Relaxed surfaces of ErNiGe3 (Cmmm)

Miller indices refer to the conventional cell with roughly a = 4.1 Å, b = 21.6 Å, c = 4.1 Å. A slab's termination, or an adsorbate's site, needn't be the most stable one. Unless it was free, the lattice is the bulk crystal's, which may come from another functional.

A (131) slab with H added as an adsorbate (6 Er, 18 Ge, 1 H and 6 Ni atoms), relaxed in RPBE with the first 16 atoms held:
31
Lattice="5.8353 0 0 1.4155 11.7426 0 0 0 21.6335" pbc="T T F"
Ge 4.241 2.905 6.587
Ge 2.851 6.711 6.648
Ge 6.112 6.717 6.699
Ni 1.567 10.787 6.689
Ge 0.277 1.297 6.826
Er 3.129 0.18 7.018
Ge 3.205 9.202 6.961
Ge 5.766 9.193 6.967
Er 1.501 4.028 7.086
Ni 4.47 5.11 7.169
Ni 4.475 9.634 9.099
Ge 1.457 1.883 9.168
Ge 3.11 5.647 9.228
Ge 5.778 5.633 9.264
Er 1.585 10.786 9.402
Er 4.423 2.913 9.731
Ge 3.123 0.089 9.945
Ge 2.883 8.062 9.882
Ge 6.053 8.06 9.909
Ni 1.544 4.058 10.044
Ni 1.568 8.627 11.97
Er 4.487 9.702 12.038
Ge 6.086 4.641 12.05
Er 1.465 1.79 12.161
Ge 2.88 4.468 12.162
Ge 4.265 0.687 12.286
Ge 3.18 6.977 12.438
Ni 4.618 2.948 12.62
Ge 5.757 7.075 12.552
Ge 1.736 10.836 12.558
H 5.766 2.54 13.589

A (131) slab with H added as an adsorbate (6 Er, 18 Ge, 1 H and 6 Ni atoms), relaxed in RPBE with the first 16 atoms held:
31
Lattice="5.8353 0 0 1.4155 11.7426 0 0 0 21.6335" pbc="T T F"
Ge 4.241 2.905 6.587
Ge 2.851 6.711 6.648
Ge 6.112 6.717 6.699
Ni 1.567 10.787 6.689
Ge 0.277 1.297 6.826
Er 3.129 0.18 7.018
Ge 3.205 9.202 6.961
Ge 5.766 9.193 6.967
Er 1.501 4.028 7.086
Ni 4.47 5.11 7.169
Ni 4.475 9.634 9.099
Ge 1.457 1.883 9.168
Ge 3.11 5.647 9.228
Ge 5.778 5.633 9.264
Er 1.585 10.786 9.402
Er 4.423 2.913 9.731
Ge 6.114 8.085 9.798
Ge 3.143 0.086 9.958
Ni 1.537 4.064 10.025
Ge 2.892 8.047 9.962
Er 4.528 9.648 12.008
Er 1.493 1.806 12.113
Ge 2.833 4.527 12.141
Ni 1.48 8.602 12.128
Ge 6.1 4.463 12.172
Ge 5.671 6.909 12.242
Ge 4.315 0.646 12.334
Ni 4.434 2.901 12.439
Ge 1.862 10.863 12.525
Ge 3.126 7 12.633
H 6.548 9.367 13.234

A (131) slab with H added as an adsorbate (6 Er, 18 Ge, 1 H and 6 Ni atoms), relaxed in RPBE with the first 16 atoms held:
31
Lattice="5.8353 0 0 1.4155 11.7426 0 0 0 21.6335" pbc="T T F"
Ge 4.241 2.905 6.587
Ge 2.851 6.711 6.648
Ge 6.112 6.717 6.699
Ni 1.567 10.787 6.689
Ge 0.277 1.297 6.826
Er 3.129 0.18 7.018
Ge 3.205 9.202 6.961
Ge 5.766 9.193 6.967
Er 1.501 4.028 7.086
Ni 4.47 5.11 7.169
Ni 4.475 9.634 9.099
Ge 1.457 1.883 9.168
Ge 3.11 5.647 9.228
Ge 5.778 5.633 9.264
Er 1.585 10.786 9.402
Er 4.423 2.913 9.731
Ge 6.102 8.085 9.807
Ge 2.901 8.044 9.919
Ge 3.137 0.075 9.963
Ni 1.527 4.073 10.033
Ni 1.436 8.53 11.925
Er 4.481 9.663 12.025
Er 1.431 1.753 12.105
Ge 6.038 4.517 12.144
Ge 2.783 4.479 12.163
Ge 4.283 0.631 12.345
Ni 4.427 2.89 12.441
Ge 3.114 6.977 12.452
Ge 1.727 10.735 12.532
Ge 5.747 6.936 12.835
H 5.767 6.835 14.409

A (131) slab with CH3 added as an adsorbate (1 C, 6 Er, 18 Ge, 3 H and 6 Ni atoms), relaxed in RPBE with the first 16 atoms held:
34
Lattice="5.8353 0 0 1.4155 11.7426 0 0 0 21.6335" pbc="T T F"
Ge 4.241 2.905 6.587
Ge 2.851 6.711 6.648
Ge 6.112 6.717 6.699
Ni 1.567 10.787 6.689
Ge 0.277 1.297 6.826
Er 3.129 0.18 7.018
Ge 3.205 9.202 6.961
Ge 5.766 9.193 6.967
Er 1.501 4.028 7.086
Ni 4.47 5.11 7.169
Ni 4.475 9.634 9.099
Ge 1.457 1.883 9.168
Ge 3.11 5.647 9.228
Ge 5.778 5.633 9.264
Er 1.585 10.786 9.402
Er 4.423 2.913 9.731
Ge 2.854 8.076 9.843
Ge 6.055 8.056 9.896
Ge 3.153 0.08 9.962
Ni 1.536 4.071 10.031
Ni 1.652 8.523 11.938
Er 4.526 9.662 12.014
Er 1.485 1.75 12.108
Ge 2.85 4.51 12.128
Ge 6.1 4.498 12.154
Ge 4.334 0.634 12.325
Ni 4.462 2.894 12.434
Ge 5.773 6.981 12.42
Ge 1.765 10.736 12.553
Ge 3.135 6.928 12.888
C 3.102 6.822 14.918
H 2.103 6.488 15.227
H 3.855 6.106 15.273
H 3.301 7.813 15.347

A (131) slab with CH3 added as an adsorbate (1 C, 6 Er, 18 Ge, 3 H and 6 Ni atoms), relaxed in RPBE with the first 16 atoms held:
34
Lattice="5.8353 0 0 1.4155 11.7426 0 0 0 21.6335" pbc="T T F"
Ge 4.241 2.905 6.587
Ge 2.851 6.711 6.648
Ge 6.112 6.717 6.699
Ni 1.567 10.787 6.689
Ge 0.277 1.297 6.826
Er 3.129 0.18 7.018
Ge 3.205 9.202 6.961
Ge 5.766 9.193 6.967
Er 1.501 4.028 7.086
Ni 4.47 5.11 7.169
Ni 4.475 9.634 9.099
Ge 1.457 1.883 9.168
Ge 3.11 5.647 9.228
Ge 5.778 5.633 9.264
Er 1.585 10.786 9.402
Er 4.423 2.913 9.731
Ge 3.114 0.084 9.941
Ge 2.879 8.063 9.872
Ge 6.037 8.056 9.931
Ni 1.56 4.054 10.049
Ni 1.568 8.626 11.949
Ge 6.041 4.68 11.97
Er 4.479 9.711 12.041
Ge 4.257 0.728 12.2
Er 1.408 1.83 12.227
Ge 2.912 4.45 12.157
Ge 3.185 6.976 12.417
Ge 1.712 10.836 12.54
Ge 5.759 7.092 12.596
Ni 4.686 2.959 12.726
C 5.875 2.533 14.353
H 1.099 2.87 14.451
H 5.79 1.512 14.756
H 5.339 3.209 15.035

A (131) slab (6 Er, 18 Ge and 6 Ni atoms), relaxed in RPBE with the first 16 atoms held:
30
Lattice="5.8353 0 0 1.4155 11.7426 0 0 0 21.6335" pbc="T T F"
Ge 4.241 2.905 6.587
Ge 2.851 6.711 6.648
Ge 6.112 6.717 6.699
Ni 1.567 10.787 6.689
Ge 0.277 1.297 6.826
Er 3.129 0.18 7.018
Ge 3.205 9.202 6.961
Ge 5.766 9.193 6.967
Er 1.501 4.028 7.086
Ni 4.47 5.11 7.169
Ni 4.475 9.634 9.099
Ge 1.457 1.883 9.168
Ge 3.11 5.647 9.228
Ge 5.778 5.633 9.264
Er 1.585 10.786 9.402
Er 4.423 2.913 9.731
Ge 2.9 8.051 9.914
Ge 6.076 8.07 9.858
Ge 3.139 0.075 9.969
Ni 1.532 4.066 10.033
Ni 1.531 8.575 11.978
Er 4.504 9.666 12.045
Er 1.462 1.765 12.114
Ge 2.811 4.492 12.159
Ge 6.079 4.495 12.169
Ge 4.311 0.651 12.327
Ni 4.442 2.903 12.447
Ge 5.723 6.97 12.416
Ge 3.154 6.979 12.494
Ge 1.759 10.785 12.547
